Relaxed structures: Fm-3m CaO(100) on Pnma Sr3SiO(010)

9 cells of CaO(100) on 2 of Sr3SiO(010), with [01-1] along [10-1]; the film is strained by −1.0% and −1.1% in the plane and +0.8% along its normal. The learned potential PET-MAD placed the film on the substrate, for up to three pairs of terminations. DFT then relaxed up to 6 Å on each side of the interface, with the rest of the substrate held and the rest of the film rigid, and the same atoms of each slab alone.

The interface (72 Ca, 92 O, 20 Si and 60 Sr atoms), relaxed in r2SCAN+rVV10:
244
Lattice="7.1072 7.1204 0 -7.1072 7.1204 0 0 0 57.6" pbc="T T F"
O -3.48 3.911 6.703
O 3.628 3.911 6.703
Sr -1.616 5.002 6.903
Sr -1.616 12.123 6.903
Sr -5.08 5.37 6.955
Sr 2.027 5.37 6.955
Sr -3.637 9.924 8.744
Sr 3.47 9.924 8.744
Sr -0.094 0.596 9.015
Si -3.275 6.901 9.047
Si 3.832 6.901 9.047
Sr -0.094 7.717 9.015
Si 0.224 3.663 9.08
Si 0.224 10.783 9.08
Sr -1.59 5.107 11.172
Sr -5.116 5.496 11.159
Sr 1.991 5.497 11.159
Sr -1.59 12.227 11.172
O 0.019 0.048 11.487
O 0.019 7.168 11.487
O -3.54 10.628 11.554
O 3.568 10.628 11.554
Sr 1.601 1.992 11.836
Sr -1.988 8.699 11.831
Sr 5.12 8.699 11.831
Sr 1.601 9.113 11.836
Si -0.117 3.535 14.031
Sr -3.509 3.958 14.031
Sr 3.598 3.958 14.031
Sr 0.044 6.723 14.031
Si -3.671 7.145 14.031
Si 3.437 7.145 14.031
Si -0.117 10.656 14.031
Sr 0.044 13.843 14.031
Sr 1.6 1.958 16.255
Sr -1.954 8.722 16.255
Sr 5.154 8.722 16.255
Sr 1.6 9.079 16.255
O 0 0 16.545
O -3.554 3.56 16.545
O 3.554 3.56 16.545
O 0 7.12 16.545
Sr -1.6 5.162 16.835
Sr -5.154 5.519 16.835
Sr 1.954 5.519 16.835
Sr -1.6 12.282 16.835
Sr -0.044 0.398 19.059
Si 0.117 3.585 19.059
Si -3.437 7.096 19.059
Si 3.671 7.096 19.059
Sr -0.044 7.518 19.059
Sr -3.598 10.283 19.059
Sr 3.509 10.283 19.059
Si 0.117 10.705 19.059
Sr -1.6 5.162 21.283
Sr -5.154 5.519 21.283
Sr 1.954 5.519 21.283
Sr -1.6 12.282 21.283
O 0 0 21.573
O -3.554 3.56 21.573
O 3.554 3.56 21.573
O 0 7.12 21.573
Sr 1.6 1.958 21.863
Sr -1.954 8.722 21.863
Sr 5.154 8.722 21.863
Sr 1.6 9.079 21.863
Si -0.117 3.535 24.087
Sr -3.509 3.958 24.087
Sr 3.598 3.958 24.087
Sr 0.044 6.723 24.087
Si -3.671 7.145 24.087
Si 3.437 7.145 24.087
Si -0.117 10.656 24.087
Sr 0.044 13.843 24.087
Sr 1.585 1.899 26.258
Sr 5.139 8.782 26.3
Sr 1.68 9.102 26.3
Sr -1.931 8.747 26.393
O -3.565 3.609 26.547
O 0.041 7.133 26.58
O -3.597 10.612 26.596
O 7.071 7.122 26.674
Sr 1.909 5.395 26.751
Sr -1.674 5.189 26.862
Sr -5.129 5.534 27.012
Sr -1.659 12.24 26.962
Si 3.561 7.171 28.711
Si -0.005 3.548 28.905
Sr 0.307 7.425 28.974
Sr -0.4 0.444 29.132
Si -3.117 7.039 29.148
Si 0.268 10.819 29.083
Sr -4.075 10.022 29.27
Sr 3.541 10.185 29.492
Sr -1.423 5.132 31.226
Sr -5.274 5.514 31.196
Sr -1.372 9.521 31.331
Sr 3.366 5.623 31.368
O -3.39 10.509 31.504
O -3.471 4.267 31.698
Ca -3.659 9.922 33.727
Ca -3.534 5.052 33.93
O -1.161 5.158 33.902
O 3.528 5.27 33.935
O -1.147 9.874 33.861
O 1.18 12.321 33.855
Ca -1.211 2.733 33.99
Ca 1.263 9.877 33.963
Ca -1.171 12.301 34.006
O 1.141 2.802 34.134
Ca 1.154 5.154 34.093
O -3.564 7.521 34.065
Ca -1.213 7.51 34.103
O 1.173 7.526 34.105
O 5.923 7.515 34.101
Ca -5.918 7.589 34.07
Ca 3.552 7.601 34.145
O 3.558 9.845 34.261
O -1.182 2.794 36.423
Ca 1.194 2.787 36.421
Ca -1.21 5.138 36.418
Ca 3.549 5.139 36.393
O -3.557 5.162 36.424
O 1.168 5.168 36.412
O -5.931 7.517 36.411
Ca -3.568 7.546 36.387
O -1.193 7.524 36.405
Ca 1.177 7.547 36.434
Ca 5.922 7.538 36.43
O -3.546 9.928 36.414
Ca -1.211 9.909 36.366
O 1.152 9.925 36.386
O -1.182 12.265 36.357
Ca 1.198 12.275 36.386
O 3.549 7.51 36.457
Ca 3.55 9.919 36.47
Ca -1.191 2.786 38.814
O 1.178 2.786 38.814
Ca -3.56 5.159 38.814
O -1.191 5.159 38.814
Ca 1.178 5.159 38.814
O 3.547 5.159 38.814
Ca -5.929 7.532 38.814
O -3.56 7.532 38.814
Ca -1.191 7.532 38.814
O 1.178 7.532 38.814
Ca 3.547 7.532 38.814
O 5.916 7.532 38.814
Ca -3.56 9.906 38.814
O -1.191 9.906 38.814
Ca 1.178 9.906 38.814
O 3.547 9.906 38.814
Ca -1.191 12.279 38.814
O 1.178 12.279 38.814
O -1.191 2.786 41.229
Ca 1.178 2.786 41.229
O -3.56 5.159 41.229
Ca -1.191 5.159 41.229
O 1.178 5.159 41.229
Ca 3.547 5.159 41.229
O -5.929 7.532 41.229
Ca -3.56 7.532 41.229
O -1.191 7.532 41.229
Ca 1.178 7.532 41.229
O 3.547 7.532 41.229
Ca 5.916 7.532 41.229
O -3.56 9.906 41.229
Ca -1.191 9.906 41.229
O 1.178 9.906 41.229
Ca 3.547 9.906 41.229
O -1.191 12.279 41.229
Ca 1.178 12.279 41.229
Ca -1.191 2.786 43.644
O 1.178 2.786 43.644
Ca -3.56 5.159 43.644
O -1.191 5.159 43.644
Ca 1.178 5.159 43.644
O 3.547 5.159 43.644
Ca -5.929 7.532 43.644
O -3.56 7.532 43.644
Ca -1.191 7.532 43.644
O 1.178 7.532 43.644
Ca 3.547 7.532 43.644
O 5.916 7.532 43.644
Ca -3.56 9.906 43.644
O -1.191 9.906 43.644
Ca 1.178 9.906 43.644
O 3.547 9.906 43.644
Ca -1.191 12.279 43.644
O 1.178 12.279 43.644
O -1.191 2.786 46.059
Ca 1.178 2.786 46.059
O -3.56 5.159 46.059
Ca -1.191 5.159 46.059
O 1.178 5.159 46.059
Ca 3.547 5.159 46.059
O -5.929 7.532 46.059
Ca -3.56 7.532 46.059
O -1.191 7.532 46.059
Ca 1.178 7.532 46.059
O 3.547 7.532 46.059
Ca 5.916 7.532 46.059
O -3.56 9.906 46.059
Ca -1.191 9.906 46.059
O 1.178 9.906 46.059
Ca 3.547 9.906 46.059
O -1.191 12.279 46.059
Ca 1.178 12.279 46.059
O 1.177 2.785 48.45
O -1.192 5.159 48.45
O 3.546 5.159 48.45
O -3.561 7.532 48.45
O 1.177 7.532 48.45
O 5.916 7.532 48.45
O -1.192 9.905 48.45
O 3.546 9.905 48.45
O 1.177 12.279 48.45
Ca -1.19 2.785 48.461
Ca -3.559 5.158 48.461
Ca 1.179 5.158 48.461
Ca -5.928 7.532 48.461
Ca -1.19 7.532 48.461
Ca 3.548 7.532 48.461
Ca -3.559 9.905 48.461
Ca 1.179 9.905 48.461
Ca -1.19 12.279 48.461
O -1.191 2.783 50.809
Ca 1.179 2.783 50.843
O -3.561 5.156 50.809
Ca -1.19 5.157 50.843
O 1.178 5.156 50.809
Ca 3.548 5.157 50.843
O -5.93 7.529 50.809
Ca -3.559 7.53 50.843
O -1.191 7.529 50.809
Ca 1.179 7.53 50.843
O 3.547 7.529 50.809
Ca 5.917 7.53 50.843
O -3.561 9.903 50.809
Ca -1.19 9.903 50.843
O 1.178 9.903 50.809
Ca 3.548 9.903 50.843
O -1.191 12.276 50.809
Ca 1.179 12.277 50.843

The strained slab of Fm-3m CaO(100) alone (72 Ca and 72 O atoms), relaxed in r2SCAN+rVV10:
144
Lattice="7.1072 7.1204 0 -7.1072 7.1204 0 0 0 30.24" pbc="T T F"
Ca -1.211 2.794 6.723
O 1.158 2.794 6.747
Ca -3.58 5.167 6.723
O -1.211 5.167 6.747
Ca 1.158 5.167 6.723
O 3.527 5.167 6.747
Ca -5.949 7.541 6.723
O -3.58 7.541 6.747
Ca -1.211 7.541 6.723
O 1.158 7.541 6.747
Ca 3.527 7.541 6.723
O 5.896 7.541 6.747
Ca -3.58 9.914 6.723
O -1.211 9.914 6.747
Ca 1.158 9.914 6.723
O 3.527 9.914 6.747
Ca -1.211 12.288 6.723
O 1.158 12.288 6.747
O -1.211 2.794 9.089
Ca 1.158 2.794 9.099
O -3.58 5.168 9.089
Ca -1.211 5.168 9.099
O 1.158 5.168 9.089
Ca 3.527 5.168 9.099
O -5.949 7.541 9.089
Ca -3.58 7.541 9.099
O -1.211 7.541 9.089
Ca 1.158 7.541 9.099
O 3.527 7.541 9.089
Ca 5.896 7.541 9.099
O -3.58 9.915 9.089
Ca -1.211 9.915 9.099
O 1.158 9.915 9.089
Ca 3.527 9.915 9.099
O -1.211 12.288 9.089
Ca 1.158 12.288 9.099
Ca -1.211 2.795 11.498
O 1.158 2.795 11.498
Ca -3.58 5.168 11.498
O -1.211 5.168 11.498
Ca 1.158 5.168 11.498
O 3.527 5.168 11.498
Ca -5.949 7.542 11.498
O -3.58 7.542 11.498
Ca -1.211 7.542 11.498
O 1.158 7.542 11.498
Ca 3.527 7.542 11.498
O 5.896 7.542 11.498
Ca -3.58 9.915 11.498
O -1.211 9.915 11.498
Ca 1.158 9.915 11.498
O 3.527 9.915 11.498
Ca -1.211 12.289 11.498
O 1.158 12.289 11.498
O -1.211 2.795 13.913
Ca 1.158 2.795 13.913
O -3.58 5.168 13.913
Ca -1.211 5.168 13.913
O 1.158 5.168 13.913
Ca 3.527 5.168 13.913
O -5.949 7.542 13.913
Ca -3.58 7.542 13.913
O -1.211 7.542 13.913
Ca 1.158 7.542 13.913
O 3.527 7.542 13.913
Ca 5.896 7.542 13.913
O -3.58 9.915 13.913
Ca -1.211 9.915 13.913
O 1.158 9.915 13.913
Ca 3.527 9.915 13.913
O -1.211 12.289 13.913
Ca 1.158 12.289 13.913
Ca -1.211 2.795 16.328
O 1.158 2.795 16.328
Ca -3.58 5.168 16.328
O -1.211 5.168 16.328
Ca 1.158 5.168 16.328
O 3.527 5.168 16.328
Ca -5.949 7.542 16.328
O -3.58 7.542 16.328
Ca -1.211 7.542 16.328
O 1.158 7.542 16.328
Ca 3.527 7.542 16.328
O 5.896 7.542 16.328
Ca -3.58 9.915 16.328
O -1.211 9.915 16.328
Ca 1.158 9.915 16.328
O 3.527 9.915 16.328
Ca -1.211 12.289 16.328
O 1.158 12.289 16.328
O -1.211 2.795 18.743
Ca 1.158 2.795 18.743
O -3.58 5.168 18.743
Ca -1.211 5.168 18.743
O 1.158 5.168 18.743
Ca 3.527 5.168 18.743
O -5.949 7.542 18.743
Ca -3.58 7.542 18.743
O -1.211 7.542 18.743
Ca 1.158 7.542 18.743
O 3.527 7.542 18.743
Ca 5.896 7.542 18.743
O -3.58 9.915 18.743
Ca -1.211 9.915 18.743
O 1.158 9.915 18.743
Ca 3.527 9.915 18.743
O -1.211 12.289 18.743
Ca 1.158 12.289 18.743
Ca -1.21 2.794 21.145
O 1.158 2.794 21.133
Ca -3.579 5.168 21.145
O -1.211 5.168 21.133
Ca 1.159 5.168 21.145
O 3.527 5.168 21.133
Ca -5.948 7.541 21.145
O -3.581 7.541 21.133
Ca -1.21 7.541 21.145
O 1.158 7.541 21.133
Ca 3.528 7.541 21.145
O 5.896 7.541 21.133
Ca -3.579 9.915 21.145
O -1.211 9.915 21.133
Ca 1.159 9.915 21.145
O 3.527 9.915 21.133
Ca -1.21 12.288 21.145
O 1.158 12.288 21.133
O -1.211 2.792 23.493
Ca 1.159 2.792 23.527
O -3.58 5.165 23.493
Ca -1.21 5.166 23.527
O 1.158 5.165 23.493
Ca 3.528 5.166 23.527
O -5.949 7.539 23.493
Ca -3.579 7.539 23.527
O -1.211 7.539 23.493
Ca 1.159 7.539 23.527
O 3.527 7.539 23.493
Ca 5.897 7.539 23.527
O -3.58 9.912 23.493
Ca -1.21 9.913 23.527
O 1.158 9.912 23.493
Ca 3.528 9.913 23.527
O -1.211 12.286 23.493
Ca 1.159 12.286 23.527
